Relaxed structures: amorphous B37H30N25C8 at 2.038 g/cm³

A learned potential made each cell by melting and quenching, and DFT then relaxed it at 0 K.

A cell of the glass, at a fixed density (B46C10H37N31), relaxed in r2SCAN+rVV10:
124
Lattice="9.6089 0 0 0 9.6089 0 0 0 9.6089" pbc="T T T"
C 3.493 9.347 0.145
B 9.54 6.15 0.159
H 8.085 2.767 0.437
N 3.488 5.573 0.361
N 9.216 7.532 0.537
H 4.459 0.02 0.578
H 0.486 8.045 0.643
B 0.81 4.001 0.659
B 2.764 6.687 0.749
B 8.385 0.583 0.901
B 1.606 1.771 0.945
C 4.67 3.29 1.083
N 0.212 5.232 1.15
H 4.768 7.391 1.103
B 6.801 7.66 1.134
C 7.894 2.039 1.23
B 3.602 4.406 1.187
H 6.81 1.94 1.308
B 2.438 9.084 1.289
H 5.548 3.819 1.506
N 1.469 0.465 1.554
N 1.071 2.954 1.598
H 4.388 2.553 1.833
N 5.508 7.493 1.781
H 6.168 0.09 1.853
C 2.352 7.613 1.91
B 8.334 7.728 1.871
H 2.784 4.373 2.022
H 8.204 2.462 2.184
N 8.702 9.277 2.153
H 1.351 7.424 2.324
H 6.124 5.352 2.418
B 9.403 5.493 2.524
B 5.511 8.925 2.52
H 4.404 9.417 2.571
B 0.514 0.187 2.684
H 3.052 1.744 2.748
B 5.503 6.329 2.787
H 9.571 1.423 2.943
N 8.612 6.625 2.929
H 8.022 9.588 2.855
B 0.907 3.3 3.038
H 5.647 1.976 3.051
B 3.145 7.337 3.281
N 0.176 4.463 3.438
C 4.059 6.07 3.473
B 2.955 2.17 3.871
N 3.693 3.505 3.995
B 7.646 6.279 3.968
B 0.402 1.279 4.15
C 5.811 2.181 4.119
B 3.268 4.879 4.123
N 6.325 6.967 4.102
B 5.982 8.504 4.067
C 1.05 9.457 4.128
N 1.436 2.497 4.187
H 6.877 2.088 4.308
B 5.018 3.485 4.394
N 3.061 8.023 4.514
H 0.457 8.658 4.576
B 2.553 9.368 4.575
B 4.996 0.981 4.736
H 8.965 1.448 4.718
B 9.109 4.425 4.716
N 7.841 5.085 4.8
B 5.196 6.196 4.78
C 3.447 1.052 4.938
B 3.686 6.813 5.12
N 5.812 9.425 5.155
N 5.423 4.705 5.291
C 2.86 5.477 5.489
B 1.26 2.993 5.622
B 6.853 4.394 5.604
H 8.118 7.152 5.59
N 9.607 3.655 5.819
H 0.68 7.073 6.004
H 1.959 5.448 6.074
H 8.364 8.983 6.14
B 4.152 5.014 6.238
N 7.239 3.22 6.333
H 5.828 7.465 6.296
B 3.112 1.589 6.392
B 7.963 7.88 6.5
B 6.357 9.441 6.481
B 8.617 2.929 6.577
H 1.105 0.138 6.723
N 2.083 2.6 6.739
N 6.457 7.982 6.935
B 0.474 7.753 6.958
H 2.423 8.658 7.077
H 4.41 0.274 7.325
N 6.692 0.926 7.35
B 6.483 2.416 7.299
H 9.454 5.247 7.299
C 1.393 8.892 7.346
N 3.74 1 7.52
N 8.903 1.909 7.565
N 4.289 4.853 7.604
H 6.528 5.25 7.572
N 8.839 7.459 7.704
H 1.727 6.011 7.809
H 0.222 1.794 7.936
B 8.003 0.929 8.058
B 5.674 4.599 8.141
B 8.92 6.016 8.142
B 1.845 2.913 8.212
B 0.858 5.33 8.269
B 6.011 7.649 8.303
N 5.906 3.142 8.367
H 1.3 9.216 8.382
N 4.621 7.232 8.48
H 7.987 5.503 8.693
B 4.313 5.742 8.721
B 3.139 0.908 8.803
N 1.118 4.011 8.831
B 3.671 8.037 9.04
B 8.366 8.192 9.029
N 8.439 0.086 9.18
N 2.172 1.886 9.192
H 2.559 7.34 9.192
H 5.601 5.27 9.265
N 6.935 7.745 9.326
B 5.309 2.531 9.492
H 5.45 1.356 9.568

A cell of the glass, at a fixed density (B47C10H39N32), relaxed in r2SCAN+rVV10:
128
Lattice="9.6872 0 0 0 9.6872 0 0 0 9.6872" pbc="T T T"
N 9.478 2.877 0.047
N 0.683 6.751 0.114
B 1.417 5.411 0.334
H 5.099 8.119 0.29
B 3.212 9.017 0.322
B 8.187 0.43 0.429
H 9.367 9.367 0.433
H 5.996 1.774 0.644
B 0.901 3.64 0.575
B 6.574 5.996 0.564
H 3.285 6.456 0.598
B 4.12 4.603 0.73
N 7.389 8.759 0.686
H 2.069 1.838 0.768
N 3.64 3.164 0.787
N 2.939 5.517 0.847
N 4.235 8.158 0.793
C 1.722 8.762 0.759
C 5.629 4.932 0.909
N 8.007 6.254 0.929
C 2.201 2.876 1.048
B 8.591 2.642 1.136
H 6.513 9.011 1.159
H 1.485 0.031 1.265
N 0.504 4.803 1.441
N 8.413 1.295 1.545
B 6.447 3.73 1.465
B 0.962 7.515 1.535
B 8.219 7.681 1.452
C 5.861 2.302 1.605
H 4.239 7.657 1.672
N 7.913 3.796 1.806
B 8.711 5.115 1.789
B 4.367 2.294 1.932
N 9.337 8.037 2.202
N 3.778 0.958 2.285
H 6.387 1.742 2.371
H 4.544 0.323 2.474
H 8.082 1.093 2.473
B 2.836 5.601 2.457
B 2.016 3.028 2.594
N 1.683 6.639 2.668
B 0.857 5.189 2.891
H 3.911 5.866 2.908
H 4.201 3.055 3.024
H 6.565 6.25 3.074
N 2.126 4.376 3.233
N 1.704 1.844 3.332
B 2.851 0.976 3.373
B 8.282 3.794 3.371
C 9.028 5.185 3.399
B 9.61 8.836 3.381
H 7.717 0.113 3.846
N 7.071 6.764 3.792
B 2.011 7.556 3.774
N 1.238 8.715 3.898
H 5.368 8.217 4.007
B 8.37 6.269 4.19
C 8.682 9.646 4.328
H 3.146 0.432 4.401
B 8.174 2.487 4.37
B 4.269 3.478 4.414
H 6.086 0.619 4.452
B 0.913 2.084 4.536
B 6.374 7.778 4.466
B 6.831 3.238 4.637
C 5.653 4.183 4.551
B 2.649 3.998 4.729
N 3.136 7.441 4.655
H 1.442 9.277 4.71
H 3.592 8.335 4.818
C 9.235 1.36 4.869
B 6.504 1.576 5.021
H 5.788 5.156 5.015
H 8.902 6.813 5.128
N 1.445 3.142 5.328
B 5.394 2.798 5.444
B 3.638 6.377 5.4
B 8.318 8.8 5.617
N 2.765 5.238 5.728
N 6.952 8.264 5.711
H 1.803 5.598 5.763
H 4.7 6.454 5.914
B 8.548 2.024 6.098
H 4.841 8.583 6.439
N 7.197 1.444 6.539
H 0.297 9.599 6.504
B 0.978 3.324 6.65
B 6.004 8.611 6.698
N 9.285 8.884 6.697
H 2.282 1.209 6.859
H 3.792 2.023 7.013
B 6.373 2.667 6.981
B 4.653 2.813 7.035
H 1.713 7.013 7.032
N 9.264 2.865 7.149
H 2.114 8.709 7.06
B 3.085 4.795 7.316
N 6.952 3.947 7.508
N 4.472 4.196 7.508
H 7.937 6.997 7.519
N 1.759 4.008 7.617
B 8.389 4.077 7.671
B 5.757 4.822 7.652
C 2.131 7.797 7.663
B 7.247 0.607 7.794
H 5.88 6.008 7.767
H 3.18 7.563 7.839
H 5.513 2.219 7.897
B 2.193 0.893 8.011
H 3.075 5.788 7.973
B 9.372 8.372 7.987
N 6.452 9.082 8.01
H 4.141 9.555 8.081
N 9.194 5.095 8.322
N 8.289 7.413 8.391
B 0.925 4.657 8.546
N 0.896 0.943 8.59
B 9.398 1.918 8.569
C 3.446 0.308 8.798
N 8.115 1.061 8.797
B 1.222 7.901 8.957
B 7.064 8.177 8.971
H 4.058 1.129 9.184
B 8.959 6.274 9.221
B 0.597 9.453 9.349
H 6.273 7.026 9.393
H 3.899 2.782 9.555

A cell of the glass, at a fixed density (B46C10H37N31), relaxed in r2SCAN+rVV10:
124
Lattice="9.6089 0 0 0 9.6089 0 0 0 9.6089" pbc="T T T"
B 2.266 3.889 0.013
B 8.561 2.442 0.241
B 3.852 5.754 0.15
N 3.612 4.289 0.347
B 1.795 9.529 0.304
B 9.103 0.815 0.52
B 4.55 3.196 0.523
N 7.168 5.142 0.592
B 0.208 8.474 0.605
N 1.569 2.791 0.714
N 4.957 6.615 0.735
H 0.399 7.317 0.709
B 4.575 8.03 0.859
B 5.422 0.872 0.964
H 8.065 1.353 1.007
B 6.353 6.297 1.046
B 2.945 8.492 0.951
H 2.262 2.129 1.06
N 5.561 9.051 1.212
C 0.671 0.145 1.434
N 8.856 3.388 1.426
B 8.332 4.798 1.404
N 6.163 1.755 1.849
B 5.627 3.099 1.778
B 2.298 0.197 1.923
B 0.693 3.043 2.014
N 7.038 7.199 1.982
B 6.636 8.597 2.099
H 8.251 3.012 2.17
H 3.42 2.272 2.288
N 8.954 5.632 2.388
B 2.411 8.095 2.488
H 4.208 0.722 2.639
H 0.553 2.012 2.583
C 3.257 1.25 2.651
B 8.17 6.777 2.748
B 0.945 8.978 2.782
N 5.616 3.909 2.946
H 5.06 4.757 2.942
H 3.863 6.474 2.93
B 6.738 1.204 3.039
N 1.26 4.052 2.973
N 7.26 9.477 3.047
B 0.546 5.25 3.184
C 3.523 7.407 3.391
H 4.416 8.043 3.495
N 0.147 9.422 3.97
B 2.727 1.166 4.075
B 2.1 3.589 4.065
N 8.364 7.363 4.121
B 8.249 9.076 4.138
N 6.682 2.064 4.203
B 5.875 3.299 4.192
N 0.899 5.991 4.385
H 3.231 7.164 4.398
H 8.069 4.447 4.48
N 1.981 2.235 4.627
H 2.961 0.191 4.71
B 0.073 7.059 4.748
B 7.314 6.472 4.849
N 2.883 4.483 4.905
B 1.964 5.525 5.314
B 0.623 9.301 5.317
B 7.21 1.566 5.415
N 5.39 3.822 5.445
C 7.732 5.02 5.36
H 5.856 8.501 5.363
B 6.058 7.243 5.542
C 7.724 0.097 5.62
H 2.641 8.024 5.582
H 4.233 6.218 5.682
H 4.951 1.3 5.846
B 1.216 2.025 5.813
B 4.058 4.159 5.789
H 8.659 5.118 5.941
N 0.469 7.916 5.904
H 0.729 4.011 6.048
B 6.712 4.114 6.25
H 7.201 7.401 6.207
N 1.091 0.648 6.274
H 8.511 0.274 6.368
C 4.937 6.624 6.4
B 1.921 7.586 6.423
B 6.784 8.724 6.381
N 7.381 2.611 6.49
N 0.597 3.125 6.524
H 8.411 2.758 6.571
N 1.984 6.104 6.634
H 9.416 7.865 6.679
C 4.504 1.081 6.816
H 3.492 1.489 6.772
H 4.366 7.399 6.918
H 4.427 9.602 6.87
H 3.859 4.247 6.983
H 8.298 6.333 7.416
B 5.344 5.611 7.512
H 3.197 8.732 7.478
B 1.542 0.197 7.565
N 6.448 4.754 7.673
N 2.228 8.447 7.672
H 5.639 2.847 7.776
B 6.872 2.317 7.863
B 0.831 3.25 7.945
C 6.594 8.545 7.94
B 2.119 5.621 7.953
H 6.509 1.128 8.093
B 5.229 1.687 8.074
H 6.09 7.594 8.134
H 0.178 6.917 8.19
C 8.703 6.915 8.238
H 4.642 5.643 8.443
N 1.578 4.369 8.464
H 6.019 9.257 8.509
B 8.024 8.313 8.555
N 1.541 0.839 8.777
N 7.551 2.985 8.959
B 7.015 4.331 8.96
N 2.743 6.423 9.027
H 8.499 6.326 9.128
B 2.469 7.821 9.081
B 0.742 2.055 9.168
H 3.591 1.242 9.302
N 8.762 9.131 9.434
C 4.56 1.696 9.509

A cell of the glass, at a fixed density (B46C10H37N31), relaxed in r2SCAN+rVV10:
124
Lattice="9.6089 0 0 0 9.6089 0 0 0 9.6089" pbc="T T T"
H 6.637 1.225 0.149
C 2.435 2.918 0.201
B 3.612 5.901 0.202
N 5.491 8.927 0.448
B 0.967 3.218 0.451
B 7.963 5.883 0.505
B 7.035 3.385 0.563
N 5.586 3.794 0.575
H 2.78 9.286 0.593
B 1.485 9.414 0.83
B 6.334 0.357 0.887
H 3.082 3.235 1.019
H 0.258 5.198 1.002
B 2.648 8.043 1.009
H 4.946 8.394 1.117
H 0.946 6.93 1.196
H 9.467 8.235 1.266
C 0.88 7.96 1.544
C 0.534 4.293 1.56
N 4.061 5.549 1.557
H 4.513 1.798 1.652
B 5.091 4.513 1.734
H 7.785 5.904 1.688
H 0.668 1.53 1.949
H 2.411 1.49 1.937
C 1.527 0.868 1.993
C 7.749 2.857 2.008
H 1.406 4.625 2.145
N 6.95 0.318 2.162
N 3.37 7.819 2.236
H 4.57 1.481 2.325
B 8.927 3.846 2.496
B 7.79 1.398 2.565
B 3.87 6.539 2.564
H 0.984 7.938 2.618
H 6.036 7.898 2.598
B 6.971 8.615 2.724
H 1.524 0.349 2.949
N 5.747 4.399 3.036
H 3.261 8.478 2.991
B 7.082 3.798 3.111
N 8.109 8.088 3.418
N 8.774 0.814 3.646
H 6.778 6.416 3.712
H 9.59 1.412 3.777
H 2.6 1.456 3.845
H 0.758 2.641 3.777
H 2.466 3.842 3.809
B 9.134 8.981 3.843
B 7.902 6.775 3.94
B 8.34 4.419 4.001
N 4.269 6.247 3.978
B 5.411 5.264 4.136
B 0.011 3.349 4.403
N 3.382 1.464 4.48
N 3.039 3.975 4.647
C 8.74 5.822 4.752
N 1.822 6.329 4.767
B 1.922 7.794 4.771
N 6.979 1.892 4.937
B 3.921 2.746 4.886
B 3.142 5.563 4.92
B 4.405 7.458 4.869
N 3.287 8.419 4.877
C 0.676 8.759 4.888
H 1.099 0.161 5.028
B 7.989 0.961 4.981
B 0.619 5.569 5.042
B 3.871 0.221 5.06
B 7.893 3.122 5.201
N 0.815 4.137 5.531
N 5.812 5.148 5.528
H 8.215 5.733 5.706
N 5.527 7.557 5.706
N 5.04 0.323 5.842
N 4.972 2.845 5.773
B 5.818 1.624 5.906
B 2.147 3.673 5.868
N 8.225 0.117 6.097
B 9.483 3.024 6.119
H 3.51 5.684 6.058
B 9.229 8.681 6.114
B 5.607 3.994 6.301
B 6.089 6.362 6.254
H 0.383 1.975 6.377
B 5.351 8.693 6.625
H 2.301 8.909 6.799
B 8.196 3.536 6.93
H 1.728 7.376 6.933
H 8.248 4.753 7.07
H 3.429 2.42 7.22
C 2.515 3.003 7.186
B 7.347 0.337 7.278
N 6.458 1.535 7.389
H 1.693 2.341 7.446
C 9.104 7.877 7.396
N 6.837 6.341 7.474
N 1.986 8.212 7.478
H 3.852 5.509 7.704
N 5.994 3.98 7.771
N 4.425 8.312 7.835
N 6.646 8.789 7.786
B 6.988 2.825 7.87
H 5.674 1.287 7.998
B 7.126 5.022 7.99
B 7.596 7.555 7.971
B 0.647 8.671 8.111
B 3.208 7.85 8.289
H 8.435 0.788 8.364
B 2.482 3.963 8.537
H 1.452 4.636 8.468
C 3.802 4.959 8.649
B 9.414 6.927 8.591
B 5.484 8.643 8.695
B 8.301 3.231 8.859
B 5.052 4.171 8.902
H 0.768 6.3 8.891
B 9.459 1.156 8.966
N 0.763 0.054 9.141
N 9.503 2.507 9.317
N 7.812 4.667 9.357
N 8.221 7.073 9.358
H 2.749 1.93 9.461
N 3.015 7.177 9.536

A cell of the glass, at a fixed density (B46C10H37N31), relaxed in r2SCAN+rVV10:
124
Lattice="9.6089 0 0 0 9.6089 0 0 0 9.6089" pbc="T T T"
N 9.476 0.05 0.019
H 0.025 1.056 0.055
B 3.271 1.162 0.118
B 8.804 4.887 0.074
B 1.042 6.596 0.119
H 5.989 8.986 0.237
H 2.146 1.404 0.445
N 4.265 2.326 0.393
N 0.497 5.339 0.523
H 2.402 3.579 0.566
B 3.57 3.698 0.607
H 3.59 5.86 0.588
B 6.76 3.546 0.742
H 5.227 5.251 0.671
B 8.438 9.179 0.886
C 4.192 5.042 0.958
C 7.983 7.68 0.955
N 7.941 4.31 1.053
N 1.89 7.143 1.144
H 8.871 7.06 1.053
B 2.656 8.335 1.093
B 3.776 0.157 1.543
H 7.774 1.622 1.517
B 5.111 2.089 1.624
H 9.524 3.343 1.595
B 1.027 4.968 1.848
C 7.735 0.597 1.872
N 6.051 3.065 1.917
H 2.28 5.133 1.999
B 7.025 7.232 2.099
H 0.975 1.313 2.166
N 0.653 3.549 2.295
N 2.764 9.118 2.319
B 6.391 0.066 2.428
N 5.025 0.779 2.427
B 1.535 2.334 2.385
B 7.673 4.825 2.393
B 1.95 6.427 2.397
N 6.744 5.932 2.538
B 4.115 4.897 2.571
H 8.419 0.563 2.744
H 0.703 5.899 2.729
B 5.309 3.768 3.022
N 2.739 2.385 3.067
H 8.73 6.546 3.137
N 6.502 8.324 3.056
H 2.947 1.449 3.406
B 3.62 3.519 3.443
B 5.602 5.545 3.435
H 0.146 7.872 3.415
N 2.69 7.035 3.547
H 5.633 7.891 3.473
B 3.138 8.425 3.477
B 9.424 3.448 3.558
N 8.207 4.153 3.56
B 4.082 6.194 3.75
C 8.966 7.276 3.894
B 4.649 0.727 4.037
B 7.688 8.152 4.221
N 4.019 9.134 4.444
B 4.845 3.202 4.545
C 5.899 4.338 4.477
H 1.106 2.199 4.64
N 0.178 2.598 4.604
B 7.297 3.866 4.661
H 6.92 7.115 4.826
H 0.67 8.169 4.913
N 4.863 1.773 5.032
B 3.483 4.291 5.068
B 9.412 6.313 5.102
B 2.408 6.598 5.075
N 7.872 9.32 5.058
H 7.097 0.344 5.221
N 3.693 5.73 5.162
N 1.132 5.798 5.27
B 8.906 2.321 5.715
N 7.645 2.935 5.676
N 0.618 8.797 5.685
B 9.07 9.606 5.791
B 7.046 6.405 5.872
B 3.732 8.856 5.861
N 2.563 3.806 6.047
N 8.365 5.87 6.031
B 1.333 4.609 6.088
C 2.805 7.736 6.165
H 6.935 2.628 6.321
B 4.449 1.572 6.393
B 4.144 6.435 6.477
N 9.249 1.206 6.58
B 1.693 8.69 6.594
C 5.789 6.674 6.721
H 5.959 7.755 6.871
N 4.102 0.267 6.982
H 4.801 3.547 6.97
N 0.424 4.165 7.068
H 6.474 0.087 7.198
B 8.878 5.005 7.159
B 2.761 3.142 7.284
B 0.794 1.418 7.379
N 4.345 2.726 7.388
H 1.147 7.051 7.643
N 1.587 0.125 7.727
H 5.936 6.266 7.729
B 5.458 0.037 7.84
C 3.586 5.865 7.837
B 1.168 2.995 7.928
H 2.541 5.562 7.884
H 4.193 5.041 8.22
B 3.039 0.294 8.264
H 7.085 3.286 8.315
H 9.149 7.183 8.285
N 8.224 5.1 8.403
H 7.247 5.355 8.425
H 5.575 1.178 8.485
C 0.582 7.424 8.501
H 3.7 6.673 8.559
B 5.147 2.419 8.741
B 0.693 8.953 8.693
H 5.359 7.652 8.942
N 6.385 3.131 9.029
H 0.881 3.006 9.106
C 5.222 8.72 9.102
H 7.58 7.38 9.589
B 3.722 9.057 9.59

A cell of the glass, at a fixed density (B47C10H39N32), relaxed in r2SCAN+rVV10:
128
Lattice="9.6872 0 0 0 9.6872 0 0 0 9.6872" pbc="T T T"
B 3.649 0.205 0.204
H 0.192 9.188 0.228
H 8.909 7.015 0.533
H 6.282 2.842 0.634
N 3.338 2.96 0.598
B 3.393 4.371 0.635
N 5.423 6.491 0.61
H 7.68 8.352 0.716
C 1.112 8.896 0.736
H 8.144 0.348 0.816
C 7.28 9.371 0.826
B 4.957 7.823 0.893
H 1.535 0.095 1.194
N 9.486 6.854 1.349
N 1.029 4.717 1.409
H 7.541 4.733 1.409
H 9.288 2.937 1.484
N 3.763 0.735 1.562
B 0.931 7.649 1.629
B 3.687 2.156 1.723
H 5.719 4.476 1.657
B 5.111 5.53 1.772
B 9.522 5.532 1.91
N 3.616 5.031 1.958
H 1.406 2.486 2.137
B 0.663 3.406 2.111
N 8.171 4.85 2.212
B 6.568 9.211 2.186
C 5.17 8.447 2.309
B 2.194 5.542 2.414
H 8.153 7.243 2.55
B 8.703 3.456 2.597
N 1.89 7.041 2.591
B 4.268 9.628 2.609
H 5.484 6.029 2.808
N 4.054 2.718 2.991
H 5.305 7.754 3.137
H 9.639 8.448 3.061
N 7.734 2.529 3.162
B 3.661 4.116 3.249
H 0.113 5.497 3.29
N 9.601 0.931 3.386
B 8.176 1.114 3.356
B 7.484 5.637 3.383
N 7.328 9.576 3.371
N 7.685 7.041 3.452
B 0.53 9.375 3.499
H 0.449 1.744 3.654
N 2.051 4.692 3.713
B 0.567 4.259 3.803
B 2.266 7.614 3.843
B 4.628 1.911 3.996
B 6.813 3.205 4.033
N 4.164 0.458 4.059
B 7.773 8.383 4.14
N 1.781 9.076 4.212
N 6.792 4.692 4.339
H 1.889 2.607 4.377
N 4.209 4.671 4.532
B 5.436 5.315 4.739
B 2.753 0.565 4.781
N 5.822 2.333 4.812
N 3.018 6.862 4.83
B 2.883 5.323 4.895
B 4.284 7.483 5.138
B 4.749 9.151 5.053
C 2.273 2.052 5.236
B 9.433 4.008 5.31
H 9.381 6.412 5.297
N 5.447 6.619 5.327
B 6.562 1.129 5.43
H 6.353 7.066 5.388
N 8.411 8.606 5.4
N 7.936 1.348 5.726
B 7.732 4.465 5.704
N 5.773 0.012 5.84
H 8.902 7.789 5.761
B 1.527 9.132 5.818
B 8.833 0.229 5.898
H 2.848 9.667 6.008
B 0.953 1.831 6.121
B 3.003 3.163 6.121
B 9.078 5.547 6.063
N 0.539 0.453 6.243
B 8.275 2.77 6.157
B 5.632 3.007 6.275
N 2.351 4.56 6.376
H 1.66 8.102 6.39
C 0.106 2.993 6.623
B 0.783 4.506 6.663
C 6.922 3.557 6.834
C 4.264 2.8 6.971
H 5.841 7.18 7.06
H 4.187 1.734 7.218
H 4.171 5.597 7.286
B 5.994 9.346 7.254
H 3.82 7.952 7.417
B 3.122 5.106 7.583
C 0.118 5.636 7.551
H 0.651 6.585 7.637
N 6.08 7.909 7.747
H 4.795 9.653 7.746
H 6.726 0.375 7.847
H 4.336 3.308 7.939
H 8.363 8.208 8.06
B 4.641 8.409 8.176
H 2.282 0.465 8.285
B 7.426 7.501 8.268
B 7.164 3.406 8.363
B 9.551 2.874 8.451
B 8.626 5.27 8.463
H 9.18 1.719 8.565
N 8.475 3.9 8.848
N 7.503 6.214 8.817
N 2.809 0.977 8.982
H 5.526 1.915 9.016
N 1.228 3.115 9.082
C 2.727 5.203 9.114
H 5.905 4.636 9.153
B 2.381 2.311 9.34
C 6.445 2.404 9.332
B 6.229 5.762 9.385
H 2.863 6.254 9.414
H 7.208 1.646 9.471
B 1.451 4.46 9.631
H 1.798 8.556 9.639
N 4.327 8.659 9.586
H 6.651 9.555 9.654
